Relaxed structures from a DFT study of the reaction N-Zr(C5H5)(NMe2)2* + NH3 → N-Zr(C5H5)(NH2)(NMe2)* + HNMe2 (co-reactant's ligand exchange; following N-H* + ZrCp(NMe2)3 → N-Zr(C5H5)(NMe2)2* + HNMe2; the grafted Zr is bonded to one NH of the surface) on β-Si3N4(0001) with 6.0 NH2 and 6.0 NH per nm²

They can include metastable forms and reference structures, such as a clean host or a free molecule. Learned potentials proposed many of the starting structures, and made any amorphous part.

A slab (C9H64N72Si45Zr), relaxed in r2SCAN+rVV10 with the first 60 atoms held:
191
Lattice="13.1581 0 0 -6.5791 11.3953 0 0 0 27.5" pbc="T T F"
H 10.907 0.976 6
H 6.859 1.361 6
H 1.971 1.461 6
H 4.328 4.775 6
H 0.28 5.159 6
H 8.55 5.26 6
H -2.251 8.573 6
H 6.859 8.958 6
H 1.971 9.058 6
H 4.546 1.866 6.36
H -0.657 2.727 6.36
H 9.269 3.005 6.359
H -2.033 5.664 6.36
H 5.922 6.525 6.36
H 2.689 6.803 6.359
H 4.546 9.463 6.36
H -0.657 10.323 6.36
H -3.89 10.602 6.359
N 8.772 0 7.197
Si 10.487 0.212 7.197
Si 7.731 1.379 7.197
Si 1.52 2.207 7.197
N -0.203 2.392 7.197
N 4.609 2.426 7.197
N 8.752 2.779 7.197
N 2.193 3.798 7.197
Si 3.908 4.011 7.197
Si 1.152 5.177 7.197
Si 8.099 6.006 7.197
N -1.97 6.225 7.197
N 6.376 6.191 7.197
N 2.173 6.577 7.197
N -4.386 7.597 7.197
Si -2.672 7.809 7.197
Si 7.731 8.975 7.197
Si 1.52 9.804 7.197
N -0.203 9.989 7.197
N 4.609 10.023 7.197
N -4.406 10.375 7.197
N 4.386 0 8.649
N 10.985 1.02 8.649
N 1.97 1.372 8.649
N 6.783 1.406 8.649
Si 5.059 1.591 8.649
Si -1.152 2.42 8.649
Si 9.251 3.586 8.649
N -2.193 3.799 8.649
N 4.406 4.818 8.649
N 0.203 5.205 8.649
N 8.549 5.171 8.649
Si -1.52 5.389 8.649
Si 5.427 6.218 8.649
Si 2.672 7.384 8.649
N 4.386 7.597 8.649
N -2.173 8.617 8.649
N 1.97 8.969 8.649
N 6.782 9.003 8.649
Si 5.059 9.188 8.649
Si -1.152 10.017 8.649
Si -3.908 11.183 8.649
N 8.774 0.002 10.134
Si 10.495 0.201 10.101
Si 7.738 1.391 10.102
Si 1.505 2.212 10.099
N -0.222 2.398 10.096
N 4.616 2.413 10.091
N 8.764 2.794 10.098
N 2.189 3.801 10.129
Si 3.91 3.998 10.101
Si 1.153 5.191 10.12
Si 8.084 6.007 10.1
N -1.959 6.209 10.099
N 6.361 6.187 10.094
N 2.175 6.593 10.094
N -4.385 7.596 10.132
Si -2.663 7.795 10.099
Si 7.739 8.987 10.101
Si 1.507 9.804 10.101
N -0.218 9.992 10.091
N 4.617 10.011 10.091
N -4.4 10.388 10.092
N 1.946 1.378 11.548
N -2.167 8.603 11.548
Si 5.072 9.17 11.543
Si -1.166 10.012 11.548
N 4.381 0.002 11.641
N 10.996 1.005 11.559
N 6.797 1.426 11.557
Si 5.073 1.588 11.553
Si -1.158 2.416 11.561
Si 9.25 3.606 11.557
N 4.412 4.793 11.554
N 0.224 5.231 11.591
N 8.532 5.178 11.559
Si -1.492 5.397 11.568
Si 5.408 6.198 11.551
Si 2.663 7.396 11.556
N 4.383 7.589 11.633
N 1.951 8.974 11.556
N 6.79 9.012 11.551
Si -3.918 11.202 11.552
N -2.19 3.807 11.669
N -0.153 2.426 12.945
N 4.562 2.446 12.932
N 8.755 2.73 12.943
N 6.412 6.218 12.934
N -2.036 6.27 12.943
N 2.197 6.524 12.942
N -0.154 10.041 12.924
N 4.547 10.025 12.923
N -4.418 10.324 12.928
Si 10.483 0.206 13.005
Si 7.722 1.366 13.021
Si 1.548 2.215 13.014
Si 3.898 4.019 13.023
Si 8.102 6.021 13.008
Si -2.697 7.851 13.014
Si 7.709 8.967 13.019
Si 1.536 9.816 13.013
Si 1.15 5.174 13.094
N 8.78 0.011 13.186
N 2.195 3.8 13.175
N 8.762 7.604 13.19
H 4.137 1.815 13.612
H 9.498 2.698 13.636
H -0.475 3.109 13.628
H -2.47 5.64 13.612
H 2.967 6.488 13.608
H 6.057 6.876 13.626
H 4.126 9.394 13.603
H -3.661 10.281 13.611
H -0.489 10.733 13.594
H -0.525 5.919 14.344
N 11.015 1.026 14.447
N 6.722 1.294 14.423
N 2.122 1.372 14.4
N 4.334 4.888 14.435
N 8.614 5.171 14.448
N -2.26 8.805 14.378
N 6.71 8.892 14.428
N 2.077 8.984 14.421
H 12.027 1.083 14.519
H 8.219 4.239 14.514
N 0.221 5.241 14.541
H 1.752 8.035 14.535
H -1.287 9.049 14.482
H 1.807 0.426 14.555
H 6.028 2.013 14.566
H 5.302 5.078 14.639
H 6.028 9.623 14.56
H 11.183 2.887 15.194
H 10.639 0.581 15.277
H 7.173 1.017 15.282
H 2.097 1.915 15.25
H 10.418 4.329 15.281
H 3.789 4.671 15.261
H 8.367 5.702 15.277
H -2.687 8.575 15.262
H 7.201 8.683 15.286
H 2.007 9.501 15.287
H 2.399 6.622 15.612
N -2.09 3.718 15.783
H -2.648 6.621 16.016
H -0.362 8.007 16.339
H 10.544 3.381 16.584
Zr -0.016 4.865 16.618
C 2.674 6.434 16.645
H 3.771 6.352 16.685
C -1.977 6.558 16.859
C -0.776 7.285 17.03
H 1.177 1.176 17.072
H 2.197 2.64 17.093
N 2.018 5.242 17.136
H 2.415 7.333 17.239
N 0.178 2.983 17.548
C 1.354 2.141 17.574
H 11.909 1.423 17.782
C -2.123 5.697 17.969
H 10.208 5.025 18.143
C -0.179 6.858 18.236
C -0.88 2.332 18.289
H 11.426 2.996 18.448
H 3.596 4.652 18.423
C 2.536 4.952 18.458
H 1.659 1.901 18.606
H 0.753 7.217 18.644
C -1.009 5.873 18.816
H 1.972 4.157 18.942
H 2.489 5.839 19.116
H -0.534 2.014 19.286
H -0.818 5.345 19.739

A slab (C9H64N72Si45Zr), relaxed in r2SCAN+rVV10 with the first 60 atoms held:
191
Lattice="13.1581 0 0 -6.5791 11.3953 0 0 0 27.5" pbc="T T F"
H 10.907 0.976 6
H 6.859 1.361 6
H 1.971 1.461 6
H 4.328 4.775 6
H 0.28 5.159 6
H 8.55 5.26 6
H -2.251 8.573 6
H 6.859 8.958 6
H 1.971 9.058 6
H 4.546 1.866 6.36
H -0.657 2.727 6.36
H 9.269 3.005 6.359
H -2.033 5.664 6.36
H 5.922 6.525 6.36
H 2.689 6.803 6.359
H 4.546 9.463 6.36
H -0.657 10.323 6.36
H -3.89 10.602 6.359
N 8.772 0 7.197
Si 10.487 0.212 7.197
Si 7.731 1.379 7.197
Si 1.52 2.207 7.197
N -0.203 2.392 7.197
N 4.609 2.426 7.197
N 8.752 2.779 7.197
N 2.193 3.798 7.197
Si 3.908 4.011 7.197
Si 1.152 5.177 7.197
Si 8.099 6.006 7.197
N -1.97 6.225 7.197
N 6.376 6.191 7.197
N 2.173 6.577 7.197
N -4.386 7.597 7.197
Si -2.672 7.809 7.197
Si 7.731 8.975 7.197
Si 1.52 9.804 7.197
N -0.203 9.989 7.197
N 4.609 10.023 7.197
N -4.406 10.375 7.197
N 4.386 0 8.649
N 10.985 1.02 8.649
N 1.97 1.372 8.649
N 6.783 1.406 8.649
Si 5.059 1.591 8.649
Si -1.152 2.42 8.649
Si 9.251 3.586 8.649
N -2.193 3.799 8.649
N 4.406 4.818 8.649
N 0.203 5.205 8.649
N 8.549 5.171 8.649
Si -1.52 5.389 8.649
Si 5.427 6.218 8.649
Si 2.672 7.384 8.649
N 4.386 7.597 8.649
N -2.173 8.617 8.649
N 1.97 8.969 8.649
N 6.782 9.003 8.649
Si 5.059 9.188 8.649
Si -1.152 10.017 8.649
Si -3.908 11.183 8.649
N 8.774 0.001 10.135
Si 10.495 0.201 10.1
Si 7.738 1.391 10.102
Si 1.505 2.212 10.099
N -0.222 2.397 10.096
N 4.617 2.413 10.092
N 8.764 2.793 10.098
N 2.189 3.801 10.129
Si 3.91 3.998 10.101
Si 1.153 5.191 10.12
Si 8.084 6.008 10.099
N -1.958 6.21 10.099
N 6.361 6.188 10.094
N 2.174 6.593 10.094
N -4.385 7.596 10.132
Si -2.663 7.796 10.1
Si 7.739 8.987 10.1
Si 1.507 9.804 10.102
N -0.218 9.992 10.092
N 4.616 10.01 10.091
N -4.4 10.388 10.092
N 1.947 1.378 11.548
N -2.166 8.604 11.548
Si 5.07 9.168 11.542
Si -1.165 10.013 11.55
N 4.382 0.003 11.642
N 10.998 1.003 11.558
N 6.798 1.426 11.559
Si 5.073 1.589 11.554
Si -1.158 2.415 11.561
Si 9.251 3.607 11.555
N 4.411 4.792 11.554
N 0.223 5.23 11.591
N 8.531 5.178 11.559
Si -1.492 5.396 11.567
Si 5.406 6.198 11.551
Si 2.66 7.395 11.558
N 4.38 7.588 11.633
N 1.949 8.974 11.558
N 6.789 9.012 11.55
Si -3.917 11.203 11.551
N -2.189 3.807 11.668
N -0.152 2.424 12.944
N 4.563 2.447 12.935
N 8.76 2.73 12.941
N 6.41 6.222 12.932
N -2.038 6.27 12.94
N 2.191 6.523 12.946
N -0.154 10.045 12.927
N 4.546 10.021 12.921
N -4.416 10.323 12.927
Si 10.485 0.202 13.003
Si 7.725 1.367 13.022
Si 1.549 2.213 13.014
Si 3.897 4.019 13.024
Si 8.099 6.023 13.006
Si -2.697 7.852 13.013
Si 7.709 8.968 13.017
Si 1.537 9.817 13.015
Si 1.145 5.171 13.096
N 8.782 0.011 13.186
N 2.194 3.798 13.178
N 8.761 7.604 13.189
H 4.137 1.815 13.613
H 9.503 2.7 13.633
H -0.473 3.108 13.627
H -2.469 5.64 13.611
H 2.963 6.485 13.611
H 6.056 6.879 13.626
H 4.12 9.39 13.6
H -3.659 10.279 13.608
H -0.488 10.734 13.6
H -0.533 5.915 14.338
N 11.025 1.014 14.446
N 6.734 1.306 14.432
N 2.122 1.369 14.399
N 4.332 4.894 14.434
N 8.6 5.17 14.447
N -2.26 8.805 14.378
N 6.714 8.897 14.429
N 2.081 8.985 14.423
H 12.037 1.074 14.509
H 8.202 4.238 14.503
N 0.206 5.23 14.538
H 1.762 8.033 14.537
H -1.287 9.052 14.481
H 6.025 9.624 14.549
H 1.81 0.422 14.552
H 6.037 2.026 14.56
H 5.3 5.088 14.636
H 11.153 2.868 15.153
H 10.376 4.309 15.245
H 10.658 0.562 15.276
H 7.216 1.088 15.292
H 2.102 1.911 15.25
H 3.792 4.671 15.26
H 8.339 5.697 15.274
H -2.685 8.572 15.262
H 7.221 8.725 15.287
H 2.009 9.502 15.288
H 2.348 6.583 15.628
N 11.02 3.692 15.749
H -2.703 6.597 15.989
H -0.42 7.982 16.34
H 10.48 3.337 16.532
Zr -0.076 4.836 16.609
H 3.711 6.307 16.712
C 2.615 6.396 16.663
C -2.038 6.531 16.838
C -0.839 7.258 17.023
H 1.116 1.145 17.059
H 2.132 2.612 17.096
N 1.95 5.207 17.151
H 2.357 7.296 17.255
N 0.109 2.949 17.531
C 1.285 2.109 17.567
H 11.836 1.392 17.764
C -2.194 5.663 17.942
H 10.136 4.99 18.105
C -0.253 6.824 18.232
C -0.953 2.303 18.269
H 11.353 2.968 18.42
H 3.512 4.612 18.455
C 2.453 4.917 18.479
H 1.581 1.866 18.601
H 0.675 7.182 18.65
C -1.088 5.836 18.8
H 1.88 4.124 18.958
H 2.404 5.804 19.136
H -0.614 1.988 19.269
H -0.905 5.305 19.722

A slab (C9H64N72Si45Zr), relaxed in r2SCAN+rVV10 with the first 60 atoms held:
191
Lattice="13.1581 0 0 -6.5791 11.3953 0 0 0 27.5" pbc="T T F"
H 10.907 0.976 6
H 6.859 1.361 6
H 1.971 1.461 6
H 4.328 4.775 6
H 0.28 5.159 6
H 8.55 5.26 6
H -2.251 8.573 6
H 6.859 8.958 6
H 1.971 9.058 6
H 4.546 1.866 6.36
H -0.657 2.727 6.36
H 9.268 3.005 6.359
H -2.033 5.664 6.36
H 5.922 6.525 6.36
H 2.69 6.803 6.359
H 4.546 9.463 6.36
H -0.657 10.323 6.36
H -3.89 10.602 6.359
N 8.772 0 7.197
Si 10.487 0.212 7.197
Si 7.731 1.378 7.197
Si 1.52 2.207 7.197
N -0.203 2.392 7.197
N 4.609 2.426 7.197
N 8.752 2.779 7.197
N 2.193 3.798 7.197
Si 3.908 4.011 7.197
Si 1.152 5.177 7.197
Si 8.099 6.006 7.197
N -1.97 6.225 7.197
N 6.376 6.19 7.197
N 2.173 6.577 7.197
N -4.386 7.597 7.197
Si -2.672 7.809 7.197
Si 7.731 8.975 7.197
Si 1.52 9.804 7.197
N -0.203 9.989 7.197
N 4.609 10.023 7.197
N -4.406 10.375 7.197
N 4.386 0 8.649
N 10.985 1.02 8.649
N 1.97 1.372 8.649
N 6.782 1.406 8.649
Si 5.059 1.591 8.649
Si -1.152 2.42 8.649
Si 9.251 3.586 8.649
N -2.193 3.798 8.649
N 4.406 4.818 8.649
N 0.203 5.205 8.649
N 8.549 5.171 8.649
Si -1.52 5.39 8.649
Si 5.427 6.218 8.649
Si 2.672 7.384 8.649
N 4.386 7.597 8.649
N -2.173 8.617 8.649
N 1.97 8.969 8.649
N 6.782 9.003 8.649
Si 5.059 9.188 8.649
Si -1.152 10.017 8.649
Si -3.908 11.183 8.649
N 8.773 0 10.131
Si 10.494 0.203 10.102
Si 7.738 1.389 10.101
Si 1.506 2.211 10.102
N -0.22 2.396 10.097
N 4.614 2.412 10.091
N 8.76 2.793 10.095
N 2.191 3.801 10.134
Si 3.912 3.999 10.101
Si 1.155 5.192 10.115
Si 8.084 6.007 10.1
N -1.96 6.209 10.097
N 6.361 6.194 10.091
N 2.18 6.591 10.096
N -4.386 7.597 10.134
Si -2.664 7.795 10.1
Si 7.737 8.988 10.103
Si 1.507 9.804 10.102
N -0.218 9.987 10.093
N 4.618 10.013 10.094
N -4.401 10.389 10.094
Si 5.071 1.579 11.548
Si 5.41 6.213 11.546
N 10.994 1.006 11.558
N 1.95 1.38 11.555
N 6.792 1.417 11.553
Si -1.159 2.412 11.561
Si 9.245 3.602 11.556
N 4.42 4.799 11.553
N 0.222 5.232 11.583
N 8.524 5.175 11.557
Si -1.497 5.388 11.56
Si 2.667 7.398 11.558
N 4.384 7.602 11.639
N -2.166 8.594 11.555
N 1.95 8.971 11.556
N 6.793 9.022 11.558
Si 5.073 9.187 11.555
Si -1.164 10.003 11.553
Si -3.917 11.201 11.555
N -2.197 11.388 11.641
N -2.193 3.802 11.656
N -0.149 2.43 12.944
N 4.551 2.432 12.925
N 8.754 2.718 12.935
N -2.054 6.244 12.94
N 6.413 6.247 12.926
N 2.202 6.519 12.944
N -0.158 10.022 12.934
N 4.557 10.048 12.939
N -4.411 10.328 12.938
Si 10.472 0.226 13.015
Si 7.719 1.358 13.015
Si 1.551 2.219 13.02
Si 3.91 4.014 13.013
Si 8.099 6.016 13.011
Si -2.697 7.832 13.014
Si 7.715 8.97 13.024
Si 1.538 9.804 13.018
Si 1.149 5.172 13.077
N 8.77 0 13.174
N 2.206 3.807 13.189
N 8.762 7.602 13.194
H 4.125 1.806 13.608
H 9.512 2.665 13.615
H -0.492 3.097 13.634
H -2.541 5.602 13.567
H 2.949 6.512 13.635
H 6.074 6.927 13.605
H 4.135 9.417 13.62
H -3.658 10.297 13.624
H -0.491 10.719 13.599
H -0.626 5.822 14.243
N 10.921 1.124 14.431
N 6.723 1.286 14.431
N 2.125 1.403 14.43
N 4.447 4.859 14.423
H 5.435 5.081 14.421
N 8.629 5.15 14.409
N -2.237 8.752 14.404
N 6.716 8.899 14.433
N 2.086 8.974 14.429
H 11.913 1.289 14.538
H 8.317 4.191 14.48
N 0.173 5.228 14.493
H 1.744 8.027 14.539
H -1.251 8.937 14.52
H 1.788 0.463 14.587
H 6.061 2.038 14.563
H 6.045 9.64 14.574
H 1.991 1.988 15.25
H 10.525 0.737 15.279
H 7.242 1.088 15.277
H 4.203 4.37 15.276
H 8.512 5.639 15.286
H -2.684 8.502 15.274
H 7.203 8.666 15.287
H 1.938 9.511 15.277
H -2.496 6.37 15.615
H 2.583 5.509 15.849
H 3.02 7.18 16.144
H -0.433 10.591 16.059
H 10.515 3.769 16.181
C -2.18 5.915 16.538
H -0.706 2.093 16.564
Zr 0.199 5.04 16.589
C 2.709 6.255 16.646
H 0.11 9.138 16.564
H 0.747 1.104 16.716
N 0.179 10.137 16.731
C -2.25 4.532 16.839
C 0.218 1.974 17.133
N 1.024 3.178 17.078
H 3.551 5.913 17.269
H 2.865 2.185 17.404
N 1.486 6.407 17.406
C -1.582 6.573 17.631
H -1.373 7.632 17.696
H -0.213 10.306 17.651
C 2.248 2.991 17.832
H 2.849 3.901 17.841
H 1.928 8.378 18.017
C -1.704 4.345 18.131
H -0.053 1.71 18.169
C 1.614 7.409 18.433
H -1.606 3.404 18.65
C -1.282 5.601 18.616
H 2.045 2.715 18.879
H 0.67 7.552 18.958
H 2.371 7.121 19.178
H -0.804 5.781 19.567

A slab (C9H61N71Si45Zr), relaxed in r2SCAN+rVV10 with the first 60 atoms held:
187
Lattice="13.1581 0 0 -6.5791 11.3953 0 0 0 27.5" pbc="T T F"
H 10.907 0.976 6
H 6.859 1.361 6
H 1.971 1.461 6
H 4.328 4.775 6
H 0.28 5.159 6
H 8.55 5.26 6
H -2.251 8.573 6
H 6.859 8.958 6
H 1.971 9.058 6
H 4.546 1.866 6.36
H -0.657 2.727 6.36
H 9.269 3.005 6.359
H -2.033 5.664 6.36
H 5.922 6.525 6.36
H 2.689 6.803 6.359
H 4.546 9.463 6.36
H -0.657 10.323 6.36
H -3.89 10.602 6.359
N 8.772 0 7.197
Si 10.487 0.212 7.197
Si 7.731 1.379 7.197
Si 1.52 2.207 7.197
N -0.203 2.392 7.197
N 4.609 2.426 7.197
N 8.752 2.779 7.197
N 2.193 3.798 7.197
Si 3.908 4.011 7.197
Si 1.152 5.177 7.197
Si 8.099 6.006 7.197
N -1.97 6.225 7.197
N 6.376 6.191 7.197
N 2.173 6.577 7.197
N -4.386 7.597 7.197
Si -2.672 7.809 7.197
Si 7.731 8.975 7.197
Si 1.52 9.804 7.197
N -0.203 9.989 7.197
N 4.609 10.023 7.197
N -4.406 10.375 7.197
N 4.386 0 8.649
N 10.985 1.02 8.649
N 1.97 1.372 8.649
N 6.783 1.406 8.649
Si 5.059 1.591 8.649
Si -1.152 2.42 8.649
Si 9.251 3.586 8.649
N -2.193 3.799 8.649
N 4.406 4.818 8.649
N 0.203 5.205 8.649
N 8.549 5.171 8.649
Si -1.52 5.389 8.649
Si 5.427 6.218 8.649
Si 2.672 7.384 8.649
N 4.386 7.597 8.649
N -2.173 8.617 8.649
N 1.97 8.969 8.649
N 6.782 9.003 8.649
Si 5.059 9.188 8.649
Si -1.152 10.017 8.649
Si -3.908 11.183 8.649
N 8.773 0 10.134
Si 10.494 0.202 10.102
Si 7.738 1.39 10.101
Si 1.506 2.211 10.101
N -0.22 2.395 10.096
N 4.615 2.412 10.091
N 8.761 2.792 10.095
N 2.191 3.801 10.133
Si 3.913 3.999 10.101
Si 1.155 5.192 10.115
Si 8.084 6.007 10.1
N -1.959 6.209 10.096
N 6.361 6.194 10.091
N 2.179 6.592 10.097
N -4.386 7.597 10.134
Si -2.664 7.794 10.1
Si 7.737 8.988 10.102
Si 1.507 9.804 10.102
N -0.218 9.987 10.093
N 4.618 10.013 10.094
N -4.401 10.389 10.093
Si 5.071 1.577 11.547
Si 5.411 6.213 11.546
N 10.994 1.005 11.559
N 1.949 1.379 11.554
N 6.792 1.418 11.553
Si -1.159 2.413 11.56
Si 9.247 3.602 11.555
N 4.42 4.799 11.553
N 0.223 5.231 11.583
N 8.525 5.174 11.556
Si -1.496 5.388 11.56
Si 2.665 7.398 11.559
N 4.383 7.602 11.64
N -2.166 8.594 11.555
N 1.949 8.973 11.559
N 6.793 9.023 11.557
Si 5.073 9.186 11.554
Si -1.166 10.003 11.552
Si -3.917 11.201 11.553
N -2.198 11.388 11.637
N -2.192 3.802 11.655
N -0.149 2.433 12.943
N 4.545 2.428 12.922
N 8.758 2.715 12.932
N -2.05 6.245 12.94
N 6.416 6.25 12.923
N 2.197 6.522 12.947
N -0.162 10.021 12.933
N 4.555 10.047 12.938
N -4.41 10.328 12.937
Si 10.471 0.225 13.015
Si 7.718 1.359 13.017
Si 1.551 2.219 13.02
Si 3.911 4.013 13.012
Si 8.103 6.016 13.01
Si -2.693 7.834 13.017
Si 7.717 8.969 13.023
Si 1.53 9.806 13.018
Si 1.149 5.17 13.077
N 2.208 3.807 13.189
N 8.765 7.602 13.193
N 2.19 11.394 13.187
H 4.111 1.802 13.6
H 9.514 2.667 13.614
H -0.489 3.104 13.629
H -2.533 5.603 13.57
H 2.94 6.52 13.641
H 6.076 6.928 13.605
H 4.142 9.412 13.62
H -3.654 10.294 13.621
H -0.506 10.694 13.617
H -0.619 5.821 14.254
N 10.93 1.125 14.427
N 6.714 1.298 14.421
N 2.122 1.402 14.429
N 4.461 4.853 14.419
H 5.449 5.077 14.402
N 8.631 5.149 14.407
N -2.247 8.748 14.412
N 6.718 8.9 14.432
N 2.064 8.969 14.437
H 11.923 1.298 14.519
H 6.025 2.028 14.532
H 8.316 4.191 14.481
N 0.174 5.214 14.493
H 1.795 0.458 14.58
H 1.695 8.036 14.566
H -1.27 8.942 14.572
H 6.055 9.649 14.573
H 10.552 0.737 15.282
H 7.202 1.108 15.285
H 1.984 1.981 15.251
H 4.236 4.354 15.271
H 8.521 5.639 15.284
H -2.734 8.52 15.266
H 7.207 8.669 15.285
H 1.963 9.514 15.283
H -2.47 6.362 15.609
H 2.581 5.408 15.862
H 3.008 7.092 16.084
H 10.506 3.763 16.187
C -2.162 5.905 16.534
H -0.734 2.068 16.568
Zr 0.203 4.997 16.589
C 2.712 6.186 16.628
H 0.708 1.059 16.703
C -2.251 4.525 16.842
C 0.193 1.933 17.13
N 1.013 3.127 17.074
H 3.565 5.875 17.25
H 2.843 2.111 17.406
N 1.499 6.355 17.399
C -1.553 6.561 17.622
H -1.32 7.614 17.675
C 2.235 2.927 17.828
H 2.846 3.831 17.833
H 1.821 8.387 17.854
C -1.706 4.337 18.135
H -0.074 1.668 18.167
C 1.609 7.427 18.35
C -1.266 5.591 18.611
H -1.62 3.398 18.659
H 2.028 2.66 18.877
H 0.69 7.538 18.924
H 2.43 7.248 19.06
H -0.78 5.768 19.559

A slab (C7H57N71Si45Zr), relaxed in r2SCAN+rVV10 with the first 60 atoms held:
181
Lattice="13.1581 0 0 -6.5791 11.3953 0 0 0 27.5" pbc="T T F"
H 10.907 0.976 6
H 6.859 1.361 6
H 1.971 1.461 6
H 4.328 4.775 6
H 0.28 5.159 6
H 8.55 5.26 6
H -2.251 8.573 6
H 6.859 8.958 6
H 1.971 9.058 6
H 4.546 1.866 6.36
H -0.657 2.727 6.36
H 9.269 3.005 6.359
H -2.033 5.664 6.36
H 5.922 6.525 6.36
H 2.689 6.803 6.359
H 4.546 9.463 6.36
H -0.657 10.323 6.36
H -3.89 10.602 6.359
N 8.772 0 7.197
Si 10.487 0.212 7.197
Si 7.731 1.379 7.197
Si 1.52 2.207 7.197
N -0.203 2.392 7.197
N 4.609 2.426 7.197
N 8.752 2.779 7.197
N 2.193 3.798 7.197
Si 3.908 4.011 7.197
Si 1.152 5.177 7.197
Si 8.099 6.006 7.197
N -1.97 6.225 7.197
N 6.376 6.191 7.197
N 2.173 6.577 7.197
N -4.386 7.597 7.197
Si -2.672 7.809 7.197
Si 7.731 8.975 7.197
Si 1.52 9.804 7.197
N -0.203 9.989 7.197
N 4.609 10.023 7.197
N -4.406 10.375 7.197
N 4.386 0 8.649
N 10.985 1.02 8.649
N 1.97 1.372 8.649
N 6.783 1.406 8.649
Si 5.059 1.591 8.649
Si -1.152 2.42 8.649
Si 9.251 3.586 8.649
N -2.193 3.799 8.649
N 4.406 4.818 8.649
N 0.203 5.205 8.649
N 8.549 5.171 8.649
Si -1.52 5.389 8.649
Si 5.427 6.218 8.649
Si 2.672 7.384 8.649
N 4.386 7.597 8.649
N -2.173 8.617 8.649
N 1.97 8.969 8.649
N 6.782 9.003 8.649
Si 5.059 9.188 8.649
Si -1.152 10.017 8.649
Si -3.908 11.183 8.649
N 8.773 0 10.132
Si 10.493 0.201 10.102
Si 7.738 1.39 10.102
Si 1.506 2.209 10.101
N -0.22 2.393 10.096
N 4.618 2.413 10.094
N 8.759 2.793 10.095
N 2.192 3.8 10.13
Si 3.913 3.999 10.102
Si 1.157 5.19 10.106
Si 8.085 6.005 10.102
N -1.964 6.21 10.094
N 6.361 6.192 10.094
N 2.18 6.59 10.094
N -4.386 7.596 10.133
Si -2.665 7.796 10.1
Si 7.738 8.987 10.102
Si 1.507 9.804 10.103
N -0.218 9.987 10.094
N 4.617 10.011 10.093
N -4.398 10.387 10.094
N 10.991 1.004 11.557
N 1.952 1.376 11.551
N 6.795 1.418 11.556
Si 5.074 1.584 11.555
Si -1.16 2.41 11.559
Si 9.245 3.6 11.558
N 4.416 4.801 11.556
N 0.215 5.223 11.561
N 8.525 5.173 11.56
Si -1.503 5.386 11.555
Si 5.414 6.21 11.554
Si 2.666 7.398 11.556
N 4.385 7.598 11.645
N -2.167 8.597 11.554
N 1.953 8.972 11.557
N 6.793 9.017 11.555
Si 5.073 9.184 11.554
Si -1.163 10.004 11.556
Si -3.913 11.199 11.554
N -2.194 11.392 11.646
N -2.194 3.799 11.654
N -0.151 2.421 12.941
N 4.561 2.444 12.935
N 8.755 2.72 12.94
N -2.048 6.245 12.938
N 6.412 6.225 12.942
N 2.18 6.517 12.933
N -0.157 10.013 12.937
N 4.561 10.047 12.937
N -4.41 10.327 12.937
Si 10.474 0.224 13.015
Si 7.722 1.358 13.02
Si 1.548 2.207 13.018
Si 3.9 4.019 13.014
Si 1.144 5.157 13.039
Si 8.106 6.012 13.018
Si -2.694 7.832 13.016
Si 7.717 8.968 13.02
Si 1.537 9.799 13.024
N 2.2 3.798 13.17
N 8.762 7.601 13.186
N 2.193 11.391 13.184
H 4.125 1.816 13.611
H 9.515 2.67 13.619
H -0.49 3.09 13.631
H -2.528 5.611 13.579
H 2.913 6.517 13.638
H 6.079 6.914 13.616
H 4.141 9.413 13.616
H -3.657 10.29 13.623
H -0.495 10.692 13.619
H -0.635 5.792 14.235
N 10.929 1.122 14.425
N 6.72 1.286 14.426
N 2.13 1.402 14.427
N 0.156 5.176 14.444
N 8.667 5.175 14.428
N -2.25 8.748 14.409
N 6.717 8.896 14.43
N 2.098 8.979 14.437
H 11.92 1.293 14.534
H 8.363 4.216 14.53
N 4.369 4.877 14.452
H 5.358 5.092 14.505
H -1.27 8.952 14.542
H 1.812 0.457 14.589
H 6.036 2.018 14.553
H 1.789 8.036 14.633
H 6.051 9.644 14.564
H 2.01 1.988 15.249
H 10.527 0.765 15.282
H 7.209 1.077 15.285
H 4.084 4.366 15.282
H 8.533 5.692 15.288
H -2.699 8.481 15.273
H 7.215 8.686 15.284
H 2.092 9.542 15.276
H 3.113 6.118 15.919
H -2.249 6.331 15.885
H -0.715 2.524 16.349
Zr 0.651 5.138 16.454
H 0.444 1.226 16.632
N 2.396 6.198 16.639
C -1.645 6.222 16.773
H -0.479 8.117 16.844
C 0.113 2.211 16.993
N 1.185 3.188 16.964
H 2.654 6.95 17.262
C -0.714 7.156 17.278
H 2.732 1.824 17.44
H -2.204 4.184 17.471
C -1.612 5.078 17.607
C 2.296 2.771 17.795
H 3.078 3.531 17.79
H -0.288 2.066 18.011
C -0.104 6.587 18.421
C -0.663 5.306 18.63
H 1.989 2.607 18.841
H 0.664 7.047 19.026
H -0.397 4.614 19.415
